Relaxed crystal structures

RuAsSe (P21/c), relaxed in r2SCAN+rVV10:
{"group": "P2_1/c", "cell": {"a": 6.085, "b": 6.073, "c": 6.156, "beta": 112.55}, "sites": [["Ru", "4e", 0.2749, -0.0023, 0.2938], ["As", "4e", 0.1453, 0.6321, 0.3785], ["Se", "4e", 0.3399, 0.3724, 0.1869]]}

RhAsSe (R-3), relaxed in r2SCAN+rVV10:
{"group": "R-3", "cell": {"a": 8.42, "c": 20.575}, "sites": [["Rh", "3a", 0, 0, 0], ["Rh", "3b", 0, 0, 0.5], ["Rh", "9d", 0.5, 0, 0.5], ["Rh", "9e", 0.5, 0, 0], ["As", "6c", 0, 0, 0.1882], ["Se", "6c", 0, 0, 0.3074], ["As", "18f", 0.7552, 0.0052, 0.937], ["Se", "18f", 0.7541, 0.0126, 0.436]]}

RhAsSe (P213), relaxed in r2SCAN+rVV10:
{"group": "P2_13", "cell": {"a": 5.951}, "sites": [["Rh", "4a", 0.9953, 0.9953, 0.9953], ["As", "4a", 0.3815, 0.3815, 0.3815], ["Se", "4a", 0.6171, 0.6171, 0.6171]]}

RhAsSe (Pna21), relaxed in r2SCAN+rVV10:
{"group": "Pna2_1", "cell": {"a": 5.948, "b": 11.892, "c": 5.961}, "sites": [["Rh", "4a", 0.4993, 0.1258, 0.005], ["Rh", "4a", -0.0001, 0.1241, 0.494], ["As", "4a", 0.3787, 0.0645, 0.3789], ["As", "4a", 0.8756, 0.1848, 0.1223], ["Se", "4a", 0.6114, 0.1839, 0.6132], ["Se", "4a", 0.1133, 0.0672, 0.8848]]}

RhAsSe (R3), relaxed in r2SCAN+rVV10:
{"group": "R3", "cell": {"a": 8.411, "c": 20.623}, "sites": [["Rh", "3a", 0, 0, 0.998], ["Rh", "3a", 0, 0, 0.4982], ["Rh", "9b", 0.5048, -0.0007, 0.5004], ["Rh", "9b", 0.5049, -0.0015, 0.0007], ["As", "3a", 0, 0, 0.1901], ["Se", "3a", 0, 0, 0.3085], ["Se", "3a", 0, 0, 0.6932], ["As", "3a", 0, 0, 0.8116], ["As", "9b", 0.7556, 0.0077, 0.9359], ["As", "9b", 0.7542, 0.0078, 0.4372], ["Se", "9b", 0.2451, 0.9894, 0.0643], ["Se", "9b", 0.2461, 0.9894, 0.5638]]}

RhAsSe (Pca21), relaxed in r2SCAN+rVV10:
{"group": "Pca2_1", "cell": {"a": 5.967, "b": 17.837, "c": 5.942}, "sites": [["Rh", "4a", 0.4933, 0.0832, 0.006], ["Rh", "4a", 0.0063, 0.252, 0.9992], ["Rh", "4a", 0.4936, 0.4166, 0.0046], ["As", "4a", 0.3793, 0.0429, 0.3829], ["As", "4a", 0.3755, 0.21, 0.1247], ["As", "4a", 0.377, 0.3761, 0.3809], ["Se", "4a", 0.6144, 0.1221, 0.618], ["Se", "4a", 0.612, 0.2892, 0.889], ["Se", "4a", 0.6152, 0.4551, 0.6161]]}

RhAsSe (P21), relaxed in r2SCAN+rVV10:
{"group": "P2_1", "cell": {"a": 8.417, "b": 5.951, "c": 8.411, "beta": 89.98}, "sites": [["Rh", "2a", 0.8777, 0.495, 0.8779], ["Rh", "2a", 0.3773, 0.4964, 0.3792], ["Rh", "2a", 0.8716, 0.5011, 0.3767], ["Rh", "2a", 0.3712, 0.4991, 0.8783], ["As", "2a", 0.0055, 0.3744, 0.6256], ["As", "2a", 0.7477, 0.6243, 0.1253], ["As", "2a", 0.1225, 0.6178, 0.0059], ["As", "2a", 0.6256, 0.6185, 0.505], ["Se", "2a", 0.2418, 0.6107, 0.627], ["Se", "2a", 0.5096, 0.3896, 0.1264], ["Se", "2a", 0.1231, 0.3812, 0.2421], ["Se", "2a", 0.6251, 0.3839, 0.7415]]}

IrAsSe (P21), relaxed in r2SCAN+rVV10:
{"group": "P2_1", "cell": {"a": 8.426, "b": 5.958, "c": 8.417, "beta": 89.99}, "sites": [["Ir", "2a", 0.8777, 0.495, 0.8777], ["Ir", "2a", 0.3773, 0.4957, 0.3785], ["Ir", "2a", 0.872, 0.5015, 0.3769], ["Ir", "2a", 0.3718, 0.4984, 0.8778], ["As", "2a", 0.0047, 0.3748, 0.6253], ["As", "2a", 0.7483, 0.624, 0.125], ["As", "2a", 0.1233, 0.6188, 0.005], ["As", "2a", 0.6255, 0.6189, 0.504], ["Se", "2a", 0.2415, 0.6113, 0.6264], ["Se", "2a", 0.5096, 0.3883, 0.1259], ["Se", "2a", 0.1235, 0.3814, 0.2416], ["Se", "2a", 0.6254, 0.3835, 0.7415]]}

RhAsSe (Pca21), relaxed in r2SCAN+rVV10:
{"group": "Pca2_1", "cell": {"a": 5.948, "b": 5.969, "c": 5.939}, "sites": [["Rh", "4a", 0.0063, 0.2431, 0], ["As", "4a", 0.1187, 0.1271, 0.3787], ["Se", "4a", 0.1166, 0.6361, 0.1134]]}
